Relaxed structures from a DFT study of these cases:
- tetrakis(ethylmethylamido)hafnium adsorbed on a full inhibitor layer of acetylacetone (enol) (bound by Hacac + NH2* → C5H7O2* + NH3; 3.4 per nm²) on amorphous Si3N4 with 4.3 NH2 and 4.3 NH per nm²
- the reaction [C5H7O2]* + Hf(NEtMe)4 → NEtMe* + [C5H7O2]Hf(NEtMe)3 (Hf(NEtMe)4 = tetrakis(ethylmethylamido)hafnium) at a full inhibitor layer of acetylacetone (enol) (bound by Hacac + NH2* → C5H7O2* + NH3; 3.4 per nm²) on amorphous Si3N4 with 4.3 NH2 and 4.3 NH per nm²
- the reaction N-H* + Hf(NEtMe)4 → N-Hf(NEtMe)3* + HNEtMe (Hf(NEtMe)4 = tetrakis(ethylmethylamido)hafnium) at a full inhibitor layer of acetylacetone (enol) (bound by Hacac + NH2* → C5H7O2* + NH3; 3.4 per nm²) on amorphous Si3N4 with 4.3 NH2 and 4.3 NH per nm²
- tetrakis(ethylmethylamido)hafnium adsorbed on a full inhibitor layer of acetylacetone (enol) (bound by Hacac + NH2* → C5H7O2* + NH3; 3.4 per nm²), less one molecule per cell, on amorphous Si3N4 with 4.3 NH2 and 4.3 NH per nm²
- the reaction N-H* + Hf(NEtMe)4 → N-Hf(NEtMe)3* + HNEtMe (Hf(NEtMe)4 = tetrakis(ethylmethylamido)hafnium) at a full inhibitor layer of acetylacetone (enol) (bound by Hacac + NH2* → C5H7O2* + NH3; 3.4 per nm²), less one molecule per cell, on amorphous Si3N4 with 4.3 NH2 and 4.3 NH per nm²
- the reaction [C5H7O2]* + Hf(NEtMe)4 → NEtMe* + [C5H7O2]Hf(NEtMe)3 (Hf(NEtMe)4 = tetrakis(ethylmethylamido)hafnium) at a full inhibitor layer of acetylacetone (enol) (bound by Hacac + NH2* → C5H7O2* + NH3; 3.4 per nm²), less one molecule per cell, on amorphous Si3N4 with 4.3 NH2 and 4.3 NH per nm²

They can include metastable forms and reference structures, such as a clean host or a free molecule. Learned potentials proposed many of the starting structures, and made any amorphous part.

A slab (C32H80HfN46O8Si31), relaxed in r2SCAN+rVV10 with the first 39 atoms held:
198
Lattice="10.7284 0 0 0.5929 10.8538 0 0 0 32.5" pbc="T T F"
H 2.188 4.547 6
H 5.754 2.33 6.18
H 10.494 4.261 6.169
H 3.997 7.335 6.398
H 6.981 8.052 6.418
H 3.483 2.948 6.589
H 6.258 10.457 6.727
H 5.228 4.859 6.786
Si 1.007 4.577 6.898
H 1.956 8.568 7.009
H 10.335 1.802 7.179
N 3.734 6.919 7.282
Si 5.192 1.868 7.478
N 3.711 2.662 7.536
N 8.811 6.255 7.483
H 2.967 10.382 7.474
N 5.474 0.144 7.553
H 8.732 0.884 7.606
H 11.187 8.916 7.608
N 0.959 6.191 7.706
Si 7.428 7.49 7.714
N 8.138 0.096 7.828
Si 4.791 5.75 7.882
Si 2.231 7.385 7.867
N 10.335 8.554 8.019
N 1.193 3.546 8.275
Si 10.277 6.88 8.401
N 3.258 10.443 8.433
Si 10.619 2.415 8.501
N 6.178 6.616 8.522
Si 6.697 0.455 8.707
N 6.376 2.136 8.839
Si 2.889 3.427 8.774
Si 9.291 9.658 8.783
Si 8.696 4.95 8.914
N 7.897 8.588 8.904
N 9.094 3.269 8.985
N 3.942 4.813 9.137
N 2.371 7.853 9.543
N 0.547 1.134 9.547
Si 2.267 0.799 9.613
Si 3.49 9.264 9.636
Si 7.496 3.024 9.836
N 9.794 5.967 9.785
N 7.275 4.737 9.897
N 3.064 2.278 10.012
N 4.988 8.638 10.017
Si 6.647 8.92 10.043
Si 6.426 6.198 10.215
N 7.116 10.532 10.347
N 9.662 10.519 10.309
Si 3.928 5.098 10.825
N 3.436 10.571 10.804
Si 10.546 0.255 10.886
Si 1.968 7.075 11.109
N 7.049 7.584 11.088
N 5.014 6.291 11.243
N 2.312 5.341 11.326
N 7.778 2.425 11.441
Si 10.029 5.753 11.447
Si 8.445 10.352 11.509
Si 3.661 2.453 11.629
N 4.647 3.795 11.607
Si 4.709 7.954 11.633
N 0.986 9.681 11.621
N 11.109 7.056 11.739
N 10.514 4.105 11.772
N 3.043 7.989 12.143
N 4.755 1.272 12.202
N 10.508 1.356 12.243
Si 9.433 2.758 12.273
Si 1.412 4.228 12.343
Si 4.4 10.702 12.257
Si 10.657 8.573 12.423
N 8.976 8.866 12.35
Si 6.456 1.724 12.528
H 5.094 4.065 12.472
N 8.733 6.034 12.532
Si 7.941 7.521 12.511
N 2.221 2.707 12.615
N 5.299 9.281 12.597
N 7.429 0.393 12.916
Si 2.161 9.351 12.864
Si 1.272 1.362 13.208
H 8.532 5.295 13.2
N 2.957 10.833 13.308
H 5.326 9.078 13.6
O 6.251 2.888 13.703
H 7.749 10.658 13.694
H 3.622 6.031 13.814
N 9.043 3.207 13.858
O 1.149 4.862 13.887
O 7.025 7.607 13.909
N 0.878 8.784 13.879
H 3.725 4.303 14.225
H 9.729 3.725 14.405
H 6.169 5.273 14.428
H 8.608 2.518 14.452
C 3.407 5.287 14.585
H 1.005 8.074 14.589
O 0.7 1.558 14.766
C 1.954 5.238 14.877
H 9.324 8.698 14.944
H 9.526 0.108 15.017
O 5.593 0.315 14.988
C 6.293 3.214 14.99
H 9.369 6.939 15.015
O 4.467 8.119 15.02
H 3.337 1.561 15.213
C 6.582 4.655 15.226
H 7.666 4.8 15.242
C 7.423 7.792 15.175
C 8.884 7.825 15.431
H 3.973 5.542 15.475
C 1.346 1.317 15.92
C 9.153 0.29 16.024
C 5.742 0.974 16.021
C 2.702 1.909 16.031
C 6.101 2.371 16.04
H 2.62 2.997 15.954
O 9.939 4.852 15.959
H 8.852 1.342 16.079
C 1.467 5.559 16.109
C 5.091 8.035 16.08
H 6.192 4.985 16.187
C 6.527 7.94 16.185
H 8.877 10.527 16.245
H 9.091 7.888 16.497
C 10.832 5.428 16.58
H 2.191 5.932 16.823
C 0.785 0.634 16.954
H 3.165 1.662 16.983
H 6.174 2.836 17.013
C 10.193 0.08 17.08
H 6.951 8.012 17.178
H 3.371 8.509 17.249
H 5.301 10.468 17.293
C 5.522 0.332 17.368
C 4.327 8.003 17.378
H 4.126 6.959 17.645
H 7.018 10.639 17.658
H 1.399 0.514 17.837
C 10.547 6.035 17.93
H 10.869 7.08 17.961
H 9.732 3.202 18.095
O 10.459 10.332 18.122
H 5.315 1.059 18.154
H 9.486 5.959 18.159
H 4.88 8.434 18.214
H 7.845 1.599 18.608
H 0.387 5.511 18.702
H 1.336 2.869 18.787
H 7.367 3.297 18.816
H 2.19 7.821 18.938
H 9.074 8.663 18.873
C 9.467 2.942 19.136
H 7.342 8.934 19.124
C 8.015 2.505 19.197
C 8.317 8.844 19.638
N 10.37 1.948 19.661
H 9.57 3.884 19.708
C 0.979 2.484 19.759
H 2.116 6.43 20.038
C 2.251 7.513 19.982
H 1.695 1.722 20.083
H 7.714 2.295 20.227
H 3.255 7.741 20.347
H 8.251 7.94 20.264
H 10.928 7.993 20.402
N 8.621 10.043 20.386
H 6.672 10.836 20.399
Hf 9.907 0.094 20.457
H 1.041 3.321 20.478
C 1.193 8.24 20.802
N 1.344 9.681 20.829
H 3.455 10.029 20.882
C 7.459 10.526 21.115
C 2.551 10.108 21.506
H 6.427 8.656 21.576
H 7.156 0.57 21.668
H 1.867 0.296 21.824
H 9.707 2.913 21.779
H 1.212 7.842 21.831
C 6.833 9.53 22.091
N 9.655 0.892 22.359
H 2.734 9.512 22.414
C 9.446 2.3 22.639
H 6.011 10.004 22.632
H 9.852 9.009 22.69
H 7.567 9.182 22.82
H 8.395 2.516 22.906
H 10.053 2.633 23.495
H 0.66 9.407 23.466
C 10.307 9.528 23.536
C 9.333 0.143 23.565
H 8.252 0.232 23.782
H 9.835 0.614 24.426
H 9.966 9.039 24.452

A slab (C32H80HfN46O8Si31), relaxed in r2SCAN+rVV10 with the first 39 atoms held:
198
Lattice="10.7284 0 0 0.5929 10.8538 0 0 0 32.5" pbc="T T F"
H 2.188 4.547 6
H 5.754 2.33 6.18
H 10.494 4.261 6.169
H 3.997 7.335 6.398
H 6.981 8.052 6.418
H 3.483 2.948 6.589
H 6.258 10.457 6.727
H 5.228 4.859 6.786
Si 1.007 4.577 6.898
H 1.956 8.568 7.009
H 10.335 1.802 7.179
N 3.734 6.919 7.282
Si 5.192 1.868 7.478
N 3.711 2.662 7.536
N 8.811 6.255 7.483
H 2.967 10.382 7.474
N 5.474 0.144 7.553
H 8.732 0.884 7.606
H 11.187 8.916 7.608
N 0.959 6.191 7.706
Si 7.428 7.49 7.714
N 8.138 0.096 7.828
Si 4.791 5.75 7.882
Si 2.231 7.385 7.867
N 10.335 8.554 8.019
N 1.193 3.546 8.275
Si 10.277 6.88 8.401
N 3.258 10.443 8.433
Si 10.619 2.415 8.501
N 6.178 6.616 8.522
Si 6.697 0.455 8.707
N 6.376 2.136 8.839
Si 2.889 3.427 8.774
Si 9.291 9.658 8.783
Si 8.696 4.95 8.914
N 7.897 8.588 8.904
N 9.094 3.269 8.985
N 3.942 4.813 9.137
N 2.371 7.853 9.543
Si 2.264 0.798 9.611
N 0.543 1.134 9.553
Si 3.489 9.264 9.635
Si 7.497 3.025 9.838
N 9.793 5.967 9.788
N 7.276 4.738 9.898
N 3.071 2.272 10.001
N 4.987 8.638 10.016
Si 6.647 8.919 10.044
Si 6.427 6.2 10.215
N 7.117 10.531 10.349
N 9.662 10.509 10.316
Si 3.93 5.102 10.823
N 3.43 10.571 10.8
Si 10.545 0.252 10.896
Si 1.963 7.079 11.11
N 7.056 7.583 11.087
N 5.015 6.293 11.245
N 2.312 5.346 11.322
N 7.779 2.433 11.449
Si 10.022 5.756 11.453
Si 8.443 10.343 11.515
Si 3.669 2.454 11.614
N 4.657 3.795 11.594
Si 4.704 7.956 11.633
N 0.979 9.679 11.639
N 11.104 7.057 11.745
N 10.509 4.11 11.784
N 3.039 7.992 12.142
N 4.756 1.27 12.194
Si 4.395 10.703 12.249
N 10.509 1.358 12.253
Si 9.435 2.759 12.286
Si 1.415 4.229 12.336
Si 10.652 8.568 12.443
N 8.968 8.862 12.378
Si 6.457 1.721 12.523
H 5.096 4.061 12.465
N 8.727 6.035 12.543
Si 7.926 7.518 12.525
N 2.228 2.711 12.587
N 5.302 9.287 12.587
N 7.427 0.392 12.918
Si 2.16 9.349 12.879
Si 1.286 1.374 13.201
H 8.53 5.292 13.208
N 2.96 10.834 13.303
H 5.326 9.09 13.589
O 6.217 2.85 13.722
H 3.659 5.984 13.748
H 7.753 10.659 13.699
N 9.052 3.198 13.881
O 1.173 4.857 13.889
O 6.966 7.59 13.901
N 0.878 8.777 13.893
H 3.762 4.259 14.178
H 6.262 5.218 14.344
H 9.753 3.704 14.419
H 8.642 2.493 14.479
C 3.457 5.249 14.531
H 1.003 8.086 14.623
O 0.8 1.63 14.77
H 9.553 0.056 14.914
C 2.011 5.209 14.858
C 6.361 3.189 14.997
O 4.336 8.135 14.958
O 5.671 0.281 15.075
H 3.466 1.737 15.067
H 9.22 6.79 15.112
H 9.243 8.55 15.05
C 6.613 4.641 15.199
C 7.3 7.716 15.191
H 7.689 4.806 15.309
H 4.042 5.511 15.406
C 8.749 7.691 15.513
C 1.536 1.269 15.848
C 9.373 0.183 15.984
C 2.866 1.922 15.962
C 4.932 8.057 16.032
C 5.992 0.934 16.071
C 6.297 2.345 16.06
H 2.731 3.002 16.064
O 10.029 4.828 16.074
H 6.133 5.003 16.105
C 1.572 5.516 16.111
H 9.237 1.253 16.161
C 6.361 7.862 16.166
H 9.072 10.489 16.277
C 10.964 5.39 16.648
H 8.926 7.741 16.585
C 1.08 0.385 16.762
H 3.41 1.552 16.827
H 2.331 5.878 16.794
C 11.135 10.522 16.781
H 6.466 2.803 17.029
H 3.106 8.354 17.127
H 6.753 7.878 17.176
C 4.164 8.188 17.327
H 6.597 10.063 17.338
C 6.045 0.29 17.433
O 11.01 9.528 17.498
H 1.763 0.11 17.558
H 8.604 3.38 17.836
H 10.927 7.093 17.948
H 4.297 7.293 17.943
H 4.556 9.026 17.911
H 5.204 0.634 18.046
H 6.95 0.583 17.971
H 7.437 5.353 18.028
C 10.766 6.011 18.01
H 5.809 4.763 18.392
H 9.76 5.81 18.374
H 8.933 1.846 18.645
H 8.517 9.121 18.551
H 0.77 5.62 18.722
C 8.719 2.904 18.819
C 6.693 5.243 18.82
H 4.435 3.013 19.026
H 3.136 1.822 19.083
H 6.407 6.244 19.152
H 9.613 3.352 19.284
H 8.153 7.602 19.4
C 8.581 8.6 19.509
C 3.831 2.404 19.704
N 7.55 3.045 19.666
H 9.642 8.48 19.729
C 7.23 4.425 19.991
H 10.31 10.625 20.105
H 2.973 10.85 20.123
H 4.405 9.818 20.198
H 3.214 3.083 20.316
H 8.113 4.936 20.415
H 6.778 9.365 20.406
N 4.686 1.575 20.522
C 7.856 9.37 20.606
N 8.276 10.752 20.74
H 6.473 4.431 20.79
C 3.746 10.459 20.787
Hf 6.691 1.656 20.892
C 9.111 0.061 20.972
H 9.346 1.115 21.181
C 3.951 0.726 21.45
H 3.25 9.842 21.539
H 7.999 8.839 21.563
H 10.048 10.333 21.84
H 3.272 1.339 22.068
H 4.669 0.277 22.154
H 5.093 3.482 22.645
N 6.833 2.323 22.823
H 9.442 3.221 23.004
C 5.923 3.326 23.341
H 8.333 1.019 23.439
H 6.399 4.303 23.505
C 7.867 1.951 23.774
C 8.953 3.009 23.959
H 5.486 3.011 24.301
H 8.54 3.945 24.338
H 9.713 2.67 24.667
H 7.408 1.728 24.751

A slab (C20H48N42O8Si31), relaxed in r2SCAN+rVV10 with the first 39 atoms held:
149
Lattice="10.7284 0 0 0.5929 10.8538 0 0 0 27.5" pbc="T T F"
H 2.188 4.547 6
H 5.754 2.33 6.18
H 10.494 4.261 6.169
H 3.997 7.335 6.398
H 6.981 8.052 6.417
H 3.483 2.948 6.589
H 6.258 10.457 6.727
H 5.228 4.859 6.786
Si 1.007 4.577 6.898
H 1.956 8.568 7.009
H 10.335 1.802 7.178
N 3.734 6.919 7.282
Si 5.192 1.868 7.478
N 3.711 2.662 7.536
N 8.811 6.255 7.483
H 2.967 10.382 7.474
N 5.474 0.144 7.553
H 8.732 0.884 7.605
H 11.187 8.916 7.608
N 0.959 6.191 7.706
Si 7.428 7.49 7.714
N 8.138 0.096 7.828
Si 4.791 5.75 7.882
Si 2.231 7.385 7.867
N 10.335 8.554 8.019
N 1.193 3.546 8.275
Si 10.277 6.88 8.401
N 3.258 10.443 8.433
Si 10.619 2.415 8.501
N 6.178 6.616 8.522
Si 6.697 0.455 8.707
N 6.376 2.136 8.839
Si 2.889 3.427 8.774
Si 9.291 9.658 8.783
Si 8.696 4.95 8.914
N 7.897 8.588 8.904
N 9.094 3.269 8.985
N 3.942 4.813 9.137
N 2.371 7.853 9.543
N 0.546 1.133 9.55
Si 2.266 0.798 9.612
Si 3.489 9.264 9.635
Si 7.496 3.025 9.837
N 9.793 5.968 9.787
N 7.276 4.738 9.897
N 3.07 2.273 10.004
N 4.988 8.638 10.017
Si 6.647 8.919 10.044
Si 6.427 6.2 10.216
N 7.116 10.531 10.348
N 9.661 10.514 10.313
Si 3.93 5.1 10.824
N 3.432 10.57 10.802
Si 10.546 0.252 10.89
Si 1.963 7.078 11.11
N 7.054 7.584 11.088
N 5.015 6.293 11.245
N 2.312 5.344 11.323
N 7.775 2.434 11.447
Si 10.023 5.754 11.45
Si 8.444 10.346 11.512
Si 3.667 2.453 11.618
N 4.656 3.796 11.598
Si 4.704 7.956 11.632
N 0.982 9.677 11.626
N 11.105 7.055 11.745
N 10.509 4.108 11.777
N 3.039 7.991 12.143
N 4.758 1.271 12.195
N 10.51 1.356 12.246
Si 9.436 2.757 12.28
Si 1.413 4.228 12.336
Si 4.399 10.702 12.254
Si 10.654 8.571 12.434
N 8.97 8.863 12.368
Si 6.456 1.723 12.526
H 5.09 4.065 12.471
N 8.723 6.032 12.536
Si 7.929 7.519 12.521
N 2.228 2.712 12.593
N 5.298 9.281 12.596
N 7.431 0.395 12.915
Si 2.16 9.354 12.87
Si 1.283 1.372 13.202
H 8.535 5.296 13.211
N 2.961 10.836 13.304
H 5.319 9.083 13.6
O 6.222 2.858 13.731
H 7.755 10.659 13.694
H 3.631 6.019 13.776
N 9.051 3.187 13.876
O 1.155 4.855 13.887
O 6.987 7.594 13.908
N 0.877 8.788 13.884
H 3.742 4.292 14.195
H 9.749 3.696 14.417
H 6.235 5.217 14.447
H 8.658 2.468 14.468
C 3.426 5.277 14.552
H 0.995 8.114 14.629
O 0.776 1.619 14.763
H 9.507 0.107 14.877
C 1.976 5.223 14.865
O 5.62 0.278 15.012
C 6.368 3.162 15.012
O 4.395 8.15 15.029
H 9.297 8.556 14.987
H 9.274 6.797 15.067
H 3.439 1.734 15.166
C 7.359 7.725 15.189
C 6.627 4.608 15.261
H 7.707 4.774 15.326
H 4.002 5.534 15.436
C 8.816 7.703 15.471
C 1.484 1.26 15.863
C 9.321 0.176 15.95
C 5.876 0.911 16.039
C 2.791 1.946 16.021
C 6.276 2.295 16.059
H 2.628 3.027 16.061
O 9.994 4.774 16.061
C 1.516 5.526 16.11
C 5.009 7.998 16.085
H 9.184 1.235 16.186
H 6.19 4.931 16.204
C 6.446 7.862 16.189
H 9.017 10.469 16.205
H 9.024 7.77 16.536
C 10.908 5.359 16.642
C 1.019 0.354 16.748
C 11.079 10.475 16.727
H 2.259 5.903 16.801
H 3.294 1.632 16.933
H 6.438 2.743 17.031
H 6.858 7.874 17.189
H 3.226 8.292 17.25
C 5.713 0.241 17.386
C 4.242 7.926 17.389
O 10.957 9.453 17.399
H 5.369 10.538 17.384
H 7.112 10.37 17.524
H 1.675 0.093 17.57
H 4.204 6.881 17.718
C 10.691 5.948 18.015
H 10.893 7.024 17.998
H 5.731 0.944 18.217
H 4.743 8.477 18.187
H 9.669 5.766 18.343
H 0.66 5.505 18.731

A slab (C27H75HfN47O6Si31), relaxed in r2SCAN+rVV10 with the first 39 atoms held:
187
Lattice="10.7284 0 0 0.5929 10.8538 0 0 0 32.5" pbc="T T F"
H 2.188 4.547 6
H 5.754 2.33 6.18
H 10.494 4.261 6.169
H 3.997 7.335 6.398
H 6.981 8.052 6.418
H 3.483 2.948 6.589
H 6.258 10.457 6.727
H 5.228 4.859 6.786
Si 1.007 4.577 6.898
H 1.956 8.568 7.009
H 10.335 1.802 7.179
N 3.734 6.919 7.282
Si 5.192 1.868 7.478
N 3.711 2.662 7.536
N 8.811 6.255 7.483
H 2.967 10.382 7.474
N 5.474 0.144 7.553
H 8.732 0.884 7.606
H 11.187 8.916 7.608
N 0.959 6.191 7.706
Si 7.428 7.49 7.714
N 8.138 0.096 7.828
Si 4.791 5.75 7.882
Si 2.231 7.385 7.867
N 10.335 8.554 8.019
N 1.193 3.546 8.275
Si 10.277 6.88 8.401
N 3.258 10.443 8.433
Si 10.619 2.415 8.501
N 6.178 6.616 8.522
Si 6.697 0.455 8.707
N 6.376 2.136 8.839
Si 2.889 3.427 8.774
Si 9.291 9.658 8.783
Si 8.696 4.95 8.914
N 7.897 8.588 8.904
N 9.094 3.269 8.985
N 3.942 4.813 9.137
N 2.371 7.853 9.543
N 0.548 1.138 9.546
Si 2.266 0.796 9.613
Si 3.49 9.26 9.63
Si 7.498 3.026 9.845
N 9.782 5.976 9.792
N 7.274 4.739 9.893
N 3.068 2.27 10.008
N 4.985 8.624 10.003
Si 6.642 8.922 10.038
Si 6.427 6.198 10.218
N 7.104 10.534 10.335
N 9.647 10.541 10.299
Si 3.937 5.089 10.828
N 3.431 10.561 10.805
Si 10.53 0.271 10.876
Si 1.97 7.073 11.104
N 7.038 7.591 11.103
N 2.316 5.344 11.309
N 5.017 6.284 11.251
N 7.79 2.456 11.463
Si 10.018 5.767 11.452
Si 8.432 10.356 11.499
Si 3.664 2.448 11.628
N 4.646 3.788 11.607
Si 4.72 7.948 11.624
N 0.977 9.69 11.591
N 0.386 7.057 11.743
N 10.505 4.127 11.8
N 3.047 7.995 12.138
N 4.741 1.267 12.237
N 10.492 1.367 12.238
Si 9.427 2.775 12.295
Si 1.421 4.238 12.329
N 8.982 8.874 12.317
Si 4.384 10.708 12.258
Si 10.652 8.582 12.408
H 5.128 3.986 12.482
N 8.7 6.031 12.534
Si 7.951 7.539 12.522
Si 6.461 1.754 12.557
N 2.215 2.713 12.599
N 5.265 9.282 12.59
Si 2.147 9.367 12.829
N 7.386 0.368 12.895
Si 1.265 1.377 13.186
N 2.938 10.841 13.307
H 8.88 5.604 13.438
H 5.79 9.286 13.458
H 7.768 10.639 13.7
N 6.214 2.852 13.848
H 3.749 5.991 13.756
N 9.07 3.146 13.938
O 1.219 4.908 13.855
N 0.876 8.8 13.856
O 7.162 7.824 13.96
H 7.081 3.235 14.218
H 6.394 5.295 14.194
H 9.685 3.829 14.374
H 3.775 4.344 14.386
H 9.011 2.34 14.547
H 1.013 8.069 14.542
H 5.613 2.499 14.583
C 3.459 5.367 14.607
O 0.669 1.612 14.717
C 1.987 5.443 14.791
H 9.633 0.039 14.862
C 6.584 7.246 15.012
C 6.714 5.776 15.121
O 6.247 10.213 15.16
H 7.765 5.522 15.285
O 9.862 5.778 15.35
H 3.269 1.523 15.409
H 3.976 5.729 15.491
H 8.232 0.767 15.703
C 9.071 0.068 15.788
C 1.205 1.462 15.933
H 2.571 3.075 15.899
C 1.426 6.075 15.86
C 5.926 7.991 15.944
H 6.132 5.383 15.952
C 10.736 6.314 16.036
C 5.77 9.431 15.991
H 9.204 9.947 15.971
C 2.581 2.003 16.114
H 2.102 6.514 16.584
H 5.493 7.433 16.765
H 3.895 10.062 16.753
H 10.866 8.273 16.905
C 9.87 0.446 16.998
C 0.492 0.947 16.966
H 8.874 3.374 17.013
H 2.934 1.85 17.131
C 10.366 7.318 17.093
H 9.288 7.464 17.112
C 4.926 9.97 17.117
H 4.68 0.109 17.398
H 7.801 2.155 17.733
H 0.953 0.974 17.946
C 8.304 3.106 17.925
H 7.515 3.865 18.034
H 4.912 9.322 17.993
O 9.311 0.299 18.102
H 10.702 6.978 18.076
H 10.469 4.573 18.568
H 7.017 8.589 18.55
H 6.993 0.112 18.815
H 8.293 5.769 18.812
H 8.744 8.744 18.9
N 9.152 3.013 19.09
H 1.581 2.855 19.152
H 1.78 9.498 19.239
H 2.62 0.555 19.341
C 7.744 8.886 19.311
C 9.795 4.28 19.399
C 8.851 5.447 19.693
C 7.578 10.349 19.719
H 3.128 2.87 20.019
H 9.42 6.31 20.047
C 2.095 2.518 20.057
N 0.714 0.47 20.212
C 2.054 1.005 20.182
Hf 9.539 1.298 20.209
H 7.625 8.213 20.161
C 1.338 9.875 20.182
H 6.585 10.488 20.187
H 10.434 4.132 20.274
H 11.057 9.459 20.256
H 8.135 5.177 20.471
N 8.615 10.811 20.618
H 1.61 2.993 20.91
H 7.287 3.127 20.964
H 1.936 9.457 21.006
H 2.608 0.699 21.086
H 8.734 9.127 21.929
C 8.508 10.204 21.932
C 7.276 2.948 22.042
N 9.671 2.199 22.07
H 6.872 1.95 22.212
H 7.494 10.317 22.348
H 6.601 3.677 22.499
H 0.834 1.441 22.584
C 8.665 3.081 22.647
H 8.998 4.134 22.58
H 9.204 10.682 22.624
C 10.801 2.118 22.973
H 0.543 3.103 23.14
H 8.586 2.873 23.727
H 10.497 1.749 23.965

A slab (C27H75HfN47O6Si31), relaxed in r2SCAN+rVV10 with the first 39 atoms held:
187
Lattice="10.7284 0 0 0.5929 10.8538 0 0 0 32.5" pbc="T T F"
H 2.188 4.547 6
H 5.754 2.33 6.18
H 10.494 4.261 6.169
H 3.997 7.335 6.398
H 6.981 8.052 6.418
H 3.483 2.948 6.589
H 6.258 10.457 6.727
H 5.228 4.859 6.786
Si 1.007 4.577 6.898
H 1.956 8.568 7.009
H 10.335 1.802 7.179
N 3.734 6.919 7.282
Si 5.192 1.868 7.478
N 3.711 2.662 7.536
N 8.811 6.255 7.483
H 2.967 10.382 7.474
N 5.474 0.144 7.553
H 8.732 0.884 7.606
H 11.187 8.916 7.608
N 0.959 6.191 7.706
Si 7.428 7.49 7.714
N 8.138 0.096 7.828
Si 4.791 5.75 7.882
Si 2.231 7.385 7.867
N 10.335 8.554 8.019
N 1.193 3.546 8.275
Si 10.277 6.88 8.401
N 3.258 10.443 8.433
Si 10.619 2.415 8.501
N 6.178 6.616 8.522
Si 6.697 0.455 8.707
N 6.376 2.136 8.839
Si 2.889 3.427 8.774
Si 9.291 9.658 8.783
Si 8.696 4.95 8.914
N 7.897 8.588 8.904
N 9.094 3.269 8.985
N 3.942 4.813 9.137
N 2.371 7.853 9.543
N 0.547 1.136 9.544
Si 2.266 0.796 9.613
Si 3.489 9.26 9.631
Si 7.498 3.025 9.844
N 9.785 5.974 9.792
N 7.274 4.739 9.893
N 3.066 2.27 10.009
N 4.984 8.627 10.011
Si 6.642 8.921 10.037
Si 6.426 6.197 10.217
N 7.103 10.533 10.334
N 9.648 10.539 10.299
Si 3.937 5.089 10.828
N 3.429 10.561 10.805
Si 10.53 0.269 10.875
Si 1.97 7.075 11.106
N 7.039 7.589 11.098
N 2.317 5.345 11.315
N 5.017 6.286 11.252
N 7.791 2.456 11.462
Si 10.022 5.765 11.452
Si 8.431 10.356 11.497
Si 3.665 2.448 11.628
N 4.647 3.788 11.606
Si 4.719 7.95 11.631
N 0.975 9.689 11.594
N 0.387 7.057 11.746
N 10.511 4.127 11.809
N 3.045 7.996 12.142
N 4.741 1.265 12.234
N 10.496 1.367 12.235
Si 9.429 2.774 12.294
Si 1.427 4.239 12.339
N 8.979 8.872 12.318
Si 4.385 10.706 12.257
Si 10.649 8.583 12.409
H 5.127 3.984 12.482
N 8.704 6.03 12.532
Si 7.949 7.535 12.515
Si 6.46 1.754 12.554
N 2.22 2.714 12.604
N 5.268 9.282 12.601
Si 2.144 9.367 12.832
N 7.386 0.369 12.893
Si 1.27 1.376 13.185
N 2.939 10.84 13.306
H 8.857 5.574 13.426
H 5.74 9.277 13.501
H 3.718 6.048 13.742
H 7.753 10.631 13.687
N 6.204 2.848 13.847
N 9.061 3.151 13.932
O 1.232 4.901 13.871
O 7.144 7.802 13.945
N 0.869 8.803 13.861
H 7.063 3.247 14.218
H 6.328 5.325 14.196
H 9.696 3.807 14.382
H 3.818 4.422 14.417
H 8.961 2.343 14.532
H 1.003 8.069 14.545
H 5.607 2.494 14.585
C 3.46 5.437 14.613
O 0.659 1.618 14.701
C 1.986 5.458 14.805
H 9.631 0.092 14.984
C 6.728 5.753 15.117
C 6.693 7.23 15.057
H 7.763 5.416 15.224
O 6.344 10.183 15.193
O 9.856 5.683 15.404
H 8.053 0.737 15.547
H 3.968 5.844 15.484
H 3.188 1.246 15.606
H 2.766 2.954 15.719
C 8.991 0.261 15.844
C 1.413 6.062 15.885
C 1.124 1.623 15.951
H 6.164 5.38 15.968
C 2.557 1.967 16.139
C 10.718 6.237 16.089
C 6.237 7.989 16.095
C 6.166 9.433 16.162
H 9.294 10.144 16.258
H 2.082 6.515 16.606
H 10.555 8.232 16.812
H 5.474 3.532 16.89
C 9.619 1.045 16.96
C 0.283 1.407 16.996
H 6.339 1.985 17.03
H 5.932 7.441 16.976
H 2.819 1.97 17.194
C 10.32 7.22 17.16
H 9.252 7.154 17.356
H 5.03 10.741 17.404
C 5.854 10.035 17.509
C 5.763 2.732 17.579
H 6.721 10.613 17.845
O 8.884 1.324 17.927
H 4.847 2.26 17.934
H 9.68 3.659 17.917
H 0.663 1.625 17.988
H 10.884 7.068 18.082
H 5.612 9.292 18.267
H 7.512 3.691 18.368
H 0.562 4.217 18.372
C 10.259 4.076 18.743
H 0.598 9.844 18.739
C 6.573 3.279 18.755
H 8.773 9.314 18.819
H 9.854 5.076 18.951
H 6.025 4.133 19.195
N 6.864 2.305 19.786
C 11.185 9.971 19.834
N 10.224 3.205 19.9
C 8.818 9.644 19.873
H 1.012 0.952 20.008
H 4.967 1.342 19.982
H 7.853 10.109 20.104
N 9.904 10.563 20.119
Hf 8.803 1.722 20.207
H 2.57 10.332 20.159
H 0.498 8.95 20.253
C 1.607 10.786 20.403
H 1.495 3.509 20.48
H 8.901 8.734 20.491
C 5.7 1.932 20.556
H 0.516 5.777 20.641
H 5.165 2.815 20.944
C 0.475 3.609 20.899
H 5.998 1.325 21.415
C 0.309 5.037 21.417
H 0.93 0.002 21.489
H 0.414 2.912 21.738
H 10.02 5.2 21.778
H 8.003 3.706 22.078
H 0.999 5.227 22.242
N 8.629 1.73 22.255
H 9.614 10.586 22.692
C 8.107 2.946 22.863
C 8.761 0.654 23.213
H 7.088 2.768 23.25
H 9.995 3.635 23.687
H 7.821 0.488 23.766
H 9.539 0.844 23.965
C 8.956 3.517 23.998
H 8.577 4.495 24.302
H 8.938 2.87 24.876
